Relaxed structures from a DFT study of Sn on Ga's site next to a vacancy of Ga in InGaZnO4 (P2/m)

They can include metastable forms and reference structures, such as a clean host or a free molecule. Learned potentials proposed many of the starting structures, and made any amorphous part.

A periodic cell (Ga22In24O96SnZn24, charge -2), relaxed in HSE06:
167
Lattice="-9.4983 3.2922 -8.6329 -2.0037 -9.8765 8.6329 -7.7547 6.5843 8.6329" pbc="T T T"
O -11.393 4.981 -5.372
O -8.575 3.288 -5.291
In -10.475 -0.016 -4.281
In -7.608 1.635 -4.303
In -10.475 3.308 -4.27
O -12.421 3.265 -3.382
O -6.652 -0.007 -3.32
O -9.535 -1.652 -3.174
O -9.535 1.643 -3.174
Zn -12.455 0.022 -1.408
Zn -12.459 3.279 -1.398
Zn -6.657 -0.017 -1.334
Ga -3.821 1.671 -1.285
Zn -6.664 3.259 -1.297
Zn -12.462 6.592 -1.314
Ga -9.551 -1.647 -1.228
Ga -9.559 1.638 -1.233
Ga -9.544 4.924 -1.22
Ga -15.336 8.241 -1.241
O -10.476 -3.291 -1.061
O -10.488 -0.005 -1.074
O -10.484 3.286 -1.071
O -13.458 4.921 -0.959
O -7.715 -1.646 -0.919
O -13.469 1.646 -0.949
O -7.73 1.646 -0.914
O -4.864 0.294 -0.83
O -9.575 -1.637 0.917
O -9.566 1.637 0.907
O -15.293 4.913 0.891
O -9.542 4.922 0.9
O -15.307 8.232 0.942
O -9.553 -4.912 0.955
O -12.545 3.29 1.019
O -6.789 3.286 1.05
O -12.552 6.581 1
O -6.864 -3.283 1.134
Zn -4.827 -3.33 1.148
O -12.519 -3.222 1.054
Sn -1.929 -1.639 1.144
O -12.543 0.026 1.061
O -6.866 -0.01 1.128
O -0.984 0.147 1.144
O -3.737 1.738 1.134
Ga -7.709 -4.931 1.24
Zn -4.83 0.054 1.16
Ga -7.716 1.638 1.23
Ga -13.454 1.66 1.249
Ga -13.456 4.927 1.224
Zn -10.521 -6.556 1.349
Ga -13.451 -1.603 1.265
Ga -7.732 -1.645 1.258
Zn -10.578 0.004 1.331
Zn -10.576 3.28 1.308
Zn -16.268 6.551 1.329
Zn -10.558 -3.277 1.359
O -3.85 -1.639 1.379
O -13.506 4.938 3.136
O -7.719 -4.974 3.2
O -13.454 -1.631 3.215
O -7.746 -1.649 3.215
O -1.816 -1.642 3.207
O -13.448 1.66 3.197
O -7.724 1.67 3.185
O -7.725 4.947 3.184
O -13.447 8.213 3.183
O -10.602 -3.296 3.342
O -4.889 -3.349 3.26
O -10.607 -0.024 3.313
O -4.894 0.067 3.27
O -10.586 3.24 3.264
O -16.365 3.291 3.314
O -4.873 3.349 3.331
O -16.342 6.583 3.317
O -10.583 6.628 3.256
In -3.891 -1.641 4.09
In -6.751 -6.595 4.314
In -9.613 -4.946 4.34
In -3.878 -4.938 4.254
In -6.75 -3.301 4.269
In -15.387 -1.63 4.346
In -9.625 -1.649 4.344
In -12.505 0.013 4.318
In -6.759 0.011 4.275
In -9.634 1.642 4.3
In -15.373 1.655 4.317
In -3.883 1.66 4.259
In -12.488 3.32 4.332
In -6.77 3.302 4.312
In -15.368 4.935 4.309
In -9.683 4.939 4.324
In -12.488 6.554 4.324
In -12.497 -3.275 4.366
O -2.921 -3.256 5.244
O -8.636 -6.601 5.345
O -2.918 -6.581 5.316
O -14.419 -3.286 5.333
O -8.635 -3.306 5.328
O -14.404 0.011 5.337
O -8.649 0.01 5.32
O -14.416 3.292 5.307
O -8.661 3.291 5.302
O -11.564 4.939 5.253
O -5.8 -8.222 5.422
O -5.798 -4.938 5.425
O -5.793 -1.646 5.377
O -17.309 1.64 5.441
O -11.55 1.628 5.426
O -5.811 1.658 5.423
O -11.529 -4.934 5.474
O -11.55 -1.643 5.457
Zn -2.961 -6.567 7.305
Zn -8.677 -3.312 7.309
Ga -5.793 -1.639 7.302
Zn -14.443 0.026 7.334
Zn -8.695 -0.005 7.308
Zn -14.417 3.309 7.294
Zn -8.712 3.256 7.261
Zn -8.716 6.638 7.259
Ga -5.788 -4.91 7.36
Ga -11.546 -1.665 7.406
Ga -11.577 1.628 7.363
Ga -5.802 1.641 7.358
Ga -17.314 1.655 7.388
O -6.689 -6.527 7.612
O -12.471 -3.306 7.585
O -6.698 -3.269 7.574
O -18.218 0.024 7.604
O -12.461 -0.046 7.608
O -6.705 -0.013 7.553
O -6.702 3.279 7.586
O -3.988 -8.195 7.723
O -9.698 -4.953 7.71
O -3.953 -4.902 7.689
O -9.699 -1.669 7.687
O -15.489 -1.632 7.699
O -9.732 1.622 7.707
O -15.491 1.652 7.718
O -12.62 3.02 7.787
O -9.395 4.948 7.826
O -11.523 -1.673 9.548
O -5.78 -4.896 9.578
O -5.786 -1.642 9.579
O -8.779 -3.311 9.677
O -8.758 -0.053 9.658
O -14.555 -0.003 9.672
O -11.488 1.564 9.717
O -8.738 3.159 9.758
Ga -3.937 -8.13 9.942
Ga -9.704 -4.952 9.88
Zn -12.57 -3.303 9.935
Ga -9.691 -1.674 9.879
Ga -15.461 -1.649 9.876
Zn -12.565 -0.025 9.942
Ga -9.684 1.557 9.925
Zn -6.807 -6.545 9.96
Zn -6.802 -3.272 9.964
Zn -6.795 -0.014 9.963
O -9.693 -1.642 11.817
O -12.622 -0.019 11.935
O -9.656 1.611 11.871
O -6.859 -3.281 11.955
In -8.768 -3.293 12.939
In -11.637 -1.643 12.925
In -8.751 -0.01 12.987
O -10.661 -3.275 13.93
O -7.833 -4.92 14.082

A periodic cell (Ga22In24O96SnZn24, charge -2), relaxed in DD-r2SCAN (24.7% exact exchange):
167
Lattice="-9.4467 3.2725 -8.5453 -1.9887 -9.8174 8.5453 -7.7065 6.545 8.5453" pbc="T T T"
O -11.329 4.949 -5.322
O -8.527 3.268 -5.239
In -7.565 1.625 -4.257
In -10.415 -0.017 -4.234
In -10.416 3.288 -4.223
O -6.618 -0.008 -3.278
O -12.353 3.242 -3.345
O -9.482 -1.644 -3.136
O -9.481 1.632 -3.136
Zn -12.381 0.024 -1.383
Zn -12.385 3.259 -1.374
Zn -6.62 -0.022 -1.308
Ga -3.796 1.659 -1.255
Zn -6.624 3.236 -1.273
Zn -12.387 6.553 -1.291
Ga -9.5 -1.638 -1.206
Ga -9.506 1.628 -1.212
Ga -9.491 4.895 -1.2
Ga -15.248 8.191 -1.22
O -10.428 -0.005 -1.057
O -10.423 3.266 -1.056
O -10.415 -3.273 -1.043
O -7.676 -1.637 -0.905
O -13.39 1.637 -0.933
O -7.686 1.633 -0.902
O -13.38 4.893 -0.948
O -4.833 0.282 -0.823
O -9.494 -4.883 0.948
O -9.519 -1.627 0.913
O -9.51 1.629 0.903
O -15.199 4.882 0.888
O -9.486 4.892 0.896
O -15.214 8.181 0.937
O -12.445 -3.203 1.043
O -12.47 3.271 1.008
O -6.75 3.265 1.04
O -12.478 6.542 0.991
O -6.825 -3.264 1.121
Zn -4.803 -3.31 1.144
Sn -1.919 -1.63 1.13
O -12.47 0.027 1.05
O -6.828 -0.011 1.115
O -0.977 0.143 1.127
O -3.714 1.725 1.116
Ga -7.661 -4.903 1.227
Ga -13.369 -1.593 1.247
Ga -7.686 -1.636 1.245
Zn -4.806 0.051 1.155
Ga -7.67 1.628 1.217
Ga -13.372 1.651 1.233
Ga -13.372 4.897 1.214
Zn -10.461 -6.519 1.329
Zn -10.497 -3.259 1.34
Zn -10.517 0.005 1.312
Zn -10.516 3.262 1.295
Zn -16.173 6.512 1.31
O -3.827 -1.63 1.381
O -13.42 4.908 3.111
O -7.673 -4.946 3.17
O -4.863 -3.334 3.226
O -13.374 -1.622 3.181
O -7.7 -1.64 3.185
O -1.798 -1.633 3.176
O -4.868 0.07 3.236
O -13.367 1.651 3.166
O -7.678 1.659 3.154
O -10.525 3.224 3.237
O -7.679 4.916 3.154
O -10.523 6.584 3.229
O -13.366 8.163 3.155
O -10.538 -3.277 3.308
O -10.543 -0.024 3.28
O -16.269 3.271 3.278
O -4.842 3.328 3.294
O -16.246 6.542 3.282
In -3.867 -1.632 4.042
In -3.854 -4.91 4.215
In -6.711 -3.282 4.233
In -6.719 0.01 4.238
In -3.858 1.65 4.218
In -6.709 -6.557 4.275
In -9.556 -4.918 4.3
In -12.423 -3.256 4.323
In -15.295 -1.621 4.305
In -9.568 -1.64 4.306
In -12.43 0.012 4.276
In -15.282 1.644 4.276
In -9.576 1.631 4.262
In -12.413 3.299 4.304
In -6.728 3.281 4.269
In -15.277 4.904 4.268
In -9.624 4.908 4.295
In -12.413 6.515 4.298
O -2.904 -3.235 5.195
O -11.493 4.908 5.22
O -8.585 -6.562 5.298
O -2.898 -6.542 5.269
O -14.333 -3.268 5.284
O -8.584 -3.287 5.283
O -5.754 -1.637 5.329
O -14.317 0.01 5.289
O -8.597 0.008 5.276
O -14.333 3.271 5.262
O -8.604 3.267 5.255
O -5.76 -8.17 5.378
O -11.462 -4.904 5.423
O -5.763 -4.91 5.379
O -11.483 -1.633 5.407
O -17.206 1.629 5.393
O -11.479 1.614 5.38
O -5.775 1.648 5.374
Zn -2.936 -6.525 7.243
Zn -8.622 -3.296 7.249
Ga -5.755 -1.63 7.241
Zn -8.637 -0.01 7.247
Zn -8.654 3.23 7.199
Zn -14.332 3.293 7.233
Zn -8.658 6.603 7.196
Ga -5.753 -4.882 7.299
Ga -11.479 -1.656 7.339
Zn -14.353 0.026 7.27
Ga -17.21 1.644 7.324
Ga -11.505 1.619 7.303
Ga -5.765 1.631 7.293
O -6.647 -6.492 7.544
O -12.396 -3.286 7.513
O -6.656 -3.25 7.504
O -18.108 0.023 7.535
O -12.385 -0.045 7.54
O -6.66 -0.013 7.484
O -6.659 3.259 7.518
O -9.641 -4.927 7.634
O -3.927 -4.872 7.615
O -9.642 -1.662 7.613
O -15.397 -1.622 7.622
O -15.397 1.643 7.642
O -9.67 1.607 7.636
O -3.959 -8.144 7.652
O -12.54 3.008 7.709
O -9.343 4.917 7.736
O -5.741 -4.868 9.482
O -11.452 -1.665 9.459
O -5.746 -1.632 9.483
O -8.725 -3.294 9.578
O -8.702 -0.055 9.559
O -14.467 -0.004 9.575
O -11.416 1.555 9.617
O -8.682 3.14 9.653
Ga -3.907 -8.082 9.833
Ga -9.643 -4.924 9.779
Zn -12.496 -3.285 9.835
Ga -9.629 -1.665 9.776
Ga -15.365 -1.64 9.777
Zn -12.491 -0.025 9.836
Ga -9.621 1.547 9.817
Zn -6.766 -6.507 9.852
Zn -6.76 -3.253 9.856
Zn -6.752 -0.014 9.856
O -9.631 -1.632 11.697
O -9.594 1.602 11.748
O -6.813 -3.262 11.832
O -12.544 -0.02 11.813
In -8.71 -3.274 12.809
In -11.564 -1.634 12.797
In -8.694 -0.011 12.858
O -10.589 -3.253 13.795
O -7.782 -4.892 13.944

A periodic cell (Ga22In24O96SnZn24, charge -2), relaxed in r2SCAN:
167
Lattice="-9.5138 3.2959 -8.5977 -2.0024 -9.8877 8.5977 -7.7605 6.5918 8.5977" pbc="T T T"
O -11.414 4.985 -5.361
O -8.588 3.292 -5.278
In -10.489 -0.018 -4.259
In -7.619 1.636 -4.284
In -10.49 3.312 -4.249
O -12.443 3.263 -3.36
O -6.665 -0.008 -3.29
O -9.548 -1.657 -3.153
O -9.547 1.644 -3.153
Zn -12.469 0.024 -1.392
Zn -12.473 3.282 -1.381
Zn -6.663 -0.023 -1.312
Zn -6.674 3.26 -1.278
Zn -12.475 6.6 -1.294
Ga -9.567 -1.649 -1.212
Ga -9.573 1.64 -1.216
Ga -3.826 1.667 -1.246
Ga -9.561 4.93 -1.204
Ga -15.355 8.249 -1.224
O -10.507 -0.005 -1.061
O -10.503 3.29 -1.059
O -10.492 -3.296 -1.044
O -13.471 4.927 -0.952
O -7.726 -1.649 -0.909
O -13.48 1.648 -0.937
O -7.736 1.643 -0.905
O -4.862 0.264 -0.827
O -9.589 -1.638 0.916
O -9.58 1.639 0.905
O -15.309 4.917 0.891
O -9.557 4.926 0.901
O -15.324 8.24 0.941
O -9.564 -4.918 0.951
O -12.527 -3.225 1.043
O -12.552 3.294 1.009
O -6.793 3.287 1.043
O -12.561 6.588 0.992
O -6.868 -3.286 1.124
Sn -1.933 -1.642 1.131
O -12.552 0.028 1.052
O -6.87 -0.012 1.119
O -0.977 0.148 1.124
O -3.742 1.74 1.097
Ga -7.714 -4.937 1.233
Zn -4.836 -3.334 1.152
Ga -13.462 -1.603 1.249
Ga -7.74 -1.648 1.249
Zn -4.839 0.052 1.162
Ga -7.724 1.638 1.222
Ga -13.465 1.663 1.237
Ga -13.465 4.932 1.218
Zn -10.533 -6.566 1.334
Zn -10.57 -3.282 1.344
Zn -10.591 0.005 1.319
Zn -10.59 3.285 1.302
Zn -16.286 6.559 1.314
O -3.861 -1.642 1.402
O -13.514 4.944 3.128
O -7.727 -4.982 3.187
O -4.899 -3.364 3.235
O -7.754 -1.652 3.201
O -13.47 -1.633 3.196
O -1.807 -1.645 3.194
O -4.903 0.078 3.244
O -13.462 1.664 3.183
O -7.734 1.67 3.171
O -7.734 4.951 3.171
O -10.597 6.631 3.245
O -13.459 8.22 3.173
O -10.613 -3.3 3.321
O -10.618 -0.024 3.295
O -10.599 3.247 3.253
O -16.382 3.294 3.291
O -4.874 3.35 3.306
O -16.36 6.589 3.295
In -3.895 -1.643 4.056
In -3.881 -4.946 4.245
In -6.756 -6.605 4.307
In -9.624 -4.953 4.326
In -12.512 -3.278 4.346
In -6.758 -3.306 4.261
In -9.636 -1.652 4.332
In -15.403 -1.632 4.33
In -12.518 0.014 4.305
In -6.766 0.01 4.265
In -9.645 1.643 4.293
In -15.39 1.657 4.303
In -3.885 1.662 4.252
In -12.5 3.324 4.331
In -6.775 3.305 4.294
In -15.384 4.939 4.294
In -9.693 4.943 4.322
In -12.499 6.56 4.327
O -2.927 -3.256 5.23
O -8.647 -6.609 5.337
O -2.917 -6.588 5.308
O -14.434 -3.29 5.324
O -8.645 -3.31 5.322
O -14.419 0.011 5.328
O -8.657 0.007 5.315
O -14.434 3.295 5.302
O -8.665 3.291 5.295
O -11.574 4.943 5.269
O -5.801 -8.231 5.42
O -5.802 -4.945 5.417
O -11.564 -1.644 5.443
O -5.79 -1.649 5.361
O -17.326 1.64 5.428
O -11.562 1.628 5.421
O -5.815 1.66 5.411
O -11.543 -4.938 5.458
Zn -8.715 3.253 7.248
Zn -8.718 6.651 7.244
Zn -2.956 -6.571 7.29
Ga -5.795 -4.917 7.349
Zn -8.684 -3.319 7.297
Ga -5.795 -1.642 7.288
Zn -14.456 0.025 7.317
Zn -8.698 -0.01 7.294
Ga -5.806 1.643 7.343
Zn -14.429 3.317 7.281
Ga -11.562 -1.667 7.388
Ga -11.589 1.633 7.361
Ga -17.33 1.656 7.372
O -6.712 -0.014 7.533
O -6.703 -6.539 7.594
O -12.488 -3.31 7.565
O -6.709 -3.273 7.554
O -18.24 0.023 7.586
O -12.48 -0.045 7.591
O -6.711 3.284 7.57
O -3.98 -8.202 7.698
O -9.708 -4.962 7.684
O -3.951 -4.906 7.664
O -9.708 -1.674 7.663
O -15.502 -1.633 7.672
O -9.734 1.619 7.683
O -15.5 1.656 7.691
O -12.623 3.047 7.759
O -9.422 4.953 7.769
O -5.784 -4.903 9.535
O -11.536 -1.677 9.515
O -5.788 -1.644 9.534
O -8.781 -3.318 9.632
O -8.757 -0.056 9.612
O -14.563 -0.003 9.63
O -11.5 1.563 9.659
O -8.737 3.159 9.702
Ga -9.711 -4.96 9.835
Ga -15.471 -1.651 9.835
Ga -9.696 -1.678 9.831
Ga -3.934 -8.138 9.885
Zn -6.814 -6.553 9.91
Zn -12.584 -3.309 9.895
Zn -6.806 -3.275 9.913
Zn -12.579 -0.027 9.897
Zn -6.798 -0.015 9.913
Ga -9.688 1.556 9.87
O -9.7 -1.644 11.766
O -9.665 1.614 11.814
O -6.86 -3.285 11.896
O -12.632 -0.02 11.881
In -8.771 -3.298 12.887
In -11.646 -1.646 12.88
In -8.755 -0.012 12.934
O -10.663 -3.278 13.887
O -7.835 -4.928 14.032
